Relaxed crystal structures

BiCdO2Br (I4mm), relaxed in r2SCAN+rVV10:
{"group": "I4mm", "cell": {"a": 3.886, "c": 12.408}, "sites": [["Bi", "2a", 0, 0, 0.337], ["Cd", "2a", 0, 0, 0.6581], ["O", "4b", 0, 0.5, 0.2516], ["Br", "2a", 0, 0, 0.0211]]}

Bi2Pd2O2Te (I4mm), relaxed in r2SCAN+rVV10:
{"group": "I4mm", "cell": {"a": 4.008, "c": 16.205}, "sites": [["O", "4b", 0, 0.5, 0], ["Bi", "2a", 0, 0, 0.0728], ["Te", "2a", 0, 0, 0.6868], ["Pd", "4b", 0, 0.5, 0.2973], ["Bi", "2a", 0, 0, 0.42]]}

Bi3O2S2F (I4mm), relaxed in r2SCAN+rVV10:
{"group": "I4mm", "cell": {"a": 3.895, "c": 19.83}, "sites": [["O", "4b", 0, 0.5, 0], ["Bi", "2a", 0, 0, 0.0677], ["S", "2a", 0, 0, 0.6307], ["Bi", "2a", 0, 0, 0.7616], ["S", "2a", 0, 0, 0.2718], ["F", "2a", 0, 0, 0.8874], ["Bi", "2a", 0, 0, 0.4415]]}

Bi2SbO2S2F (I4mm), relaxed in r2SCAN+rVV10:
{"group": "I4mm", "cell": {"a": 3.848, "c": 19.683}, "sites": [["O", "4b", 0, 0.5, 0], ["Bi", "2a", 0, 0, 0.0674], ["S", "2a", 0, 0, 0.6337], ["Sb", "2a", 0, 0, 0.7583], ["S", "2a", 0, 0, 0.267], ["F", "2a", 0, 0, 0.8896], ["Bi", "2a", 0, 0, 0.4386]]}

Bi2CdO2F4 (I4mm), relaxed in r2SCAN+rVV10:
{"group": "I4mm", "cell": {"a": 3.919, "c": 17.592}, "sites": [["O", "4b", 0, 0.5, 0], ["Bi", "2a", 0, 0, 0.0597], ["F", "4b", 0, 0.5, 0.1884], ["Bi", "2a", 0, 0, 0.7605], ["F", "4b", 0, 0.5, 0.3391], ["Cd", "2a", 0, 0, 0.4339]]}

LaBiCdO2F4 (I4mm), relaxed in r2SCAN+rVV10:
{"group": "I4mm", "cell": {"a": 4.044, "c": 17.017}, "sites": [["O", "4b", 0, 0.5, 0], ["La", "2a", 0, 0, 0.0656], ["F", "4b", 0, 0.5, 0.1767], ["Bi", "2a", 0, 0, 0.7595], ["F", "4b", 0, 0.5, 0.3284], ["Cd", "2a", 0, 0, 0.4441]]}

BiSbO2Se (I4mm), relaxed in r2SCAN+rVV10:
{"group": "I4mm", "cell": {"a": 3.809, "c": 12.463}, "sites": [["Bi", "2a", 0, 0, 0.3629], ["Sb", "2a", 0, 0, 0.6601], ["O", "4b", 0, 0.5, 0.2376], ["Se", "2a", 0, 0, -0.0289]]}

Bi2InO2S2Cl (I4mm), relaxed in r2SCAN+rVV10:
{"group": "I4mm", "cell": {"a": 3.853, "c": 20.736}, "sites": [["O", "4b", 0, 0.5, 0], ["Bi", "2a", 0, 0, 0.0686], ["S", "2a", 0, 0, 0.6238], ["In", "2a", 0, 0, 0.7424], ["S", "2a", 0, 0, 0.2512], ["Cl", "2a", 0, 0, 0.8668], ["Bi", "2a", 0, 0, 0.4446]]}

Bi2InO2SeSCl (I4mm), relaxed in r2SCAN+rVV10:
{"group": "I4mm", "cell": {"a": 3.9, "c": 20.778}, "sites": [["O", "4b", 0, 0.5, 0], ["Bi", "2a", 0, 0, 0.0663], ["S", "2a", 0, 0, 0.6229], ["In", "2a", 0, 0, 0.7411], ["Se", "2a", 0, 0, 0.261], ["Cl", "2a", 0, 0, 0.8705], ["Bi", "2a", 0, 0, 0.4445]]}

Bi3O2SeSCl (I4mm), relaxed in r2SCAN:
{"group": "I4mm", "cell": {"a": 4.01, "c": 21.651}, "sites": [["O", "4b", 0, 0.5, 0], ["Bi", "2a", 0, 0, 0.0542], ["S", "2a", 0, 0, 0.6235], ["Bi", "2a", 0, 0, 0.7412], ["Cl", "2a", 0, 0, 0.2464], ["Se", "2a", 0, 0, 0.8731], ["Bi", "2a", 0, 0, 0.4406]]}

Bi3O2SeSCl (I4mm), relaxed in r2SCAN+rVV10:
{"group": "I4mm", "cell": {"a": 3.967, "c": 21.732}, "sites": [["O", "4b", 0, 0.5, 0], ["Bi", "2a", 0, 0, 0.0596], ["S", "2a", 0, 0, 0.6177], ["Bi", "2a", 0, 0, 0.7354], ["Se", "2a", 0, 0, 0.2614], ["Cl", "2a", 0, 0, 0.8808], ["Bi", "2a", 0, 0, 0.446]]}

Bi3O2SeSCl (I4mm), relaxed in r2SCAN+rVV10:
{"group": "I4mm", "cell": {"a": 3.932, "c": 22.227}, "sites": [["O", "4b", 0, 0.5, 0], ["Bi", "2a", 0, 0, 0.0598], ["Se", "2a", 0, 0, 0.6227], ["Bi", "2a", 0, 0, 0.7438], ["S", "2a", 0, 0, 0.2587], ["Cl", "2a", 0, 0, 0.8813], ["Bi", "2a", 0, 0, 0.4472]]}

Bi3O2SeSCl (P4/nmm), relaxed in r2SCAN+rVV10:
{"group": "P4/nmm", "origin": 2, "cell": {"a": 3.977, "c": 21.448}, "sites": [["Cl", "2c", 0.25, 0.25, 0.0492], ["Bi", "2c", 0.25, 0.25, 0.8903], ["O", "4f", 0.75, 0.25, 0.1668], ["Bi", "2c", 0.25, 0.25, 0.2243], ["S", "2c", 0.25, 0.25, 0.7127], ["Bi", "2c", 0.25, 0.25, 0.5957], ["Se", "2c", 0.25, 0.25, 0.432]]}
